Relaxed structures: Pa-3 PtAs2(100) on Fm-3m Xe(100)

1 cell of PtAs2(100) on 2 of Xe(100), with [001] along [001]; the film is strained by +2.1% and +2.1% in the plane and −0.9% along its normal. The learned potential PET-MAD placed the film on the substrate, for up to three pairs of terminations. DFT then relaxed up to 6 Å on each side of the interface, with the rest of the substrate held and the rest of the film rigid, and the same atoms of each slab alone.

The interface (32 As, 16 Pt and 12 Xe atoms), relaxed in r2SCAN+rVV10:
60
Lattice="4.3282 4.3282 0 -4.3282 4.3282 0 0 0 56" pbc="T T F"
Xe 2.141 2.17 7.618
Xe 2.141 6.498 7.618
Xe -0.011 4.323 10.776
Xe 4.317 4.323 10.776
Xe -2.164 2.164 13.896
Xe 2.164 2.164 13.896
Xe 0 0 16.956
Xe 0 4.328 16.956
Xe -2.114 2.176 20.122
Xe 2.195 2.195 20.123
Xe -4.166 4.318 23.262
Xe 0.023 4.456 23.293
As 1.554 2.598 26.405
As 2.687 5.791 26.407
Pt -0.609 3.559 27.17
Pt -0.678 7.957 27.171
As -2.802 4.742 27.563
As 0.503 5.763 27.565
As -0.791 2.41 29.294
As 2.502 3.447 29.295
Pt -2.938 5.606 29.939
Pt 1.369 5.628 29.94
As -0.791 4.468 30.615
As 0.231 7.775 30.617
As 1.356 2.28 32.242
As 2.372 5.601 32.242
Pt -0.801 3.432 32.922
Pt -0.801 7.761 32.923
As -2.958 4.585 33.6
As 0.351 5.591 33.601
As -0.796 2.421 35.215
As 2.516 3.429 35.214
Pt -2.967 5.596 35.892
Pt 1.362 5.597 35.893
As -0.809 4.444 36.573
As 0.208 7.766 36.575
As 1.356 2.28 38.186
As 2.372 5.601 38.186
Pt -0.801 3.432 38.866
Pt -0.801 7.761 38.867
As -2.958 4.585 39.545
As 0.351 5.591 39.545
As -0.796 2.421 41.159
As 2.516 3.429 41.158
Pt -2.967 5.596 41.836
Pt 1.362 5.597 41.838
As -0.809 4.444 42.518
As 0.208 7.766 42.52
As 1.355 2.304 44.136
As 2.392 5.596 44.136
Pt -0.804 3.424 44.808
Pt -0.818 7.767 44.809
As -2.968 4.572 45.414
As 0.329 5.601 45.412
As -0.764 2.436 47.213
As 2.519 3.477 47.214
Pt -2.898 5.576 47.624
Pt 1.337 5.676 47.62
As -0.754 4.616 48.345
As 0.374 7.814 48.342

The strained slab of Pa-3 PtAs2(100) alone (32 As and 16 Pt atoms), relaxed in r2SCAN+rVV10:
48
Lattice="4.3282 4.3282 0 -4.3282 4.3282 0 0 0 35.84" pbc="T T F"
As 1.614 2.672 6.946
As 2.764 5.849 6.946
Pt -0.541 3.622 7.714
Pt -0.612 8.022 7.715
As -2.737 4.808 8.1
As 0.573 5.825 8.101
As -0.72 2.476 9.836
As 2.57 3.514 9.838
Pt -2.866 5.675 10.48
Pt 1.441 5.697 10.48
As -0.718 4.538 11.153
As 0.304 7.845 11.155
As 1.44 2.36 12.782
As 2.456 5.681 12.782
Pt -0.717 3.512 13.462
Pt -0.717 7.841 13.463
As -2.875 4.665 14.141
As 0.435 5.671 14.142
As -0.712 2.501 15.755
As 2.6 3.509 15.755
Pt -2.883 5.676 16.432
Pt 1.446 5.677 16.434
As -0.725 4.525 17.114
As 0.292 7.847 17.116
As 1.44 2.36 18.726
As 2.456 5.681 18.726
Pt -0.717 3.512 19.407
Pt -0.717 7.841 19.407
As -2.875 4.665 20.085
As 0.435 5.671 20.086
As -0.712 2.501 21.7
As 2.6 3.509 21.699
Pt -2.883 5.676 22.376
Pt 1.446 5.677 22.378
As -0.725 4.525 23.058
As 0.292 7.847 23.06
As 1.438 2.385 24.676
As 2.476 5.677 24.677
Pt -0.72 3.504 25.349
Pt -0.734 7.847 25.349
As -2.885 4.652 25.954
As 0.413 5.681 25.953
As -0.68 2.517 27.754
As 2.603 3.557 27.754
Pt -2.814 5.657 28.164
Pt 1.421 5.756 28.16
As -0.671 4.697 28.886
As 0.457 7.894 28.883
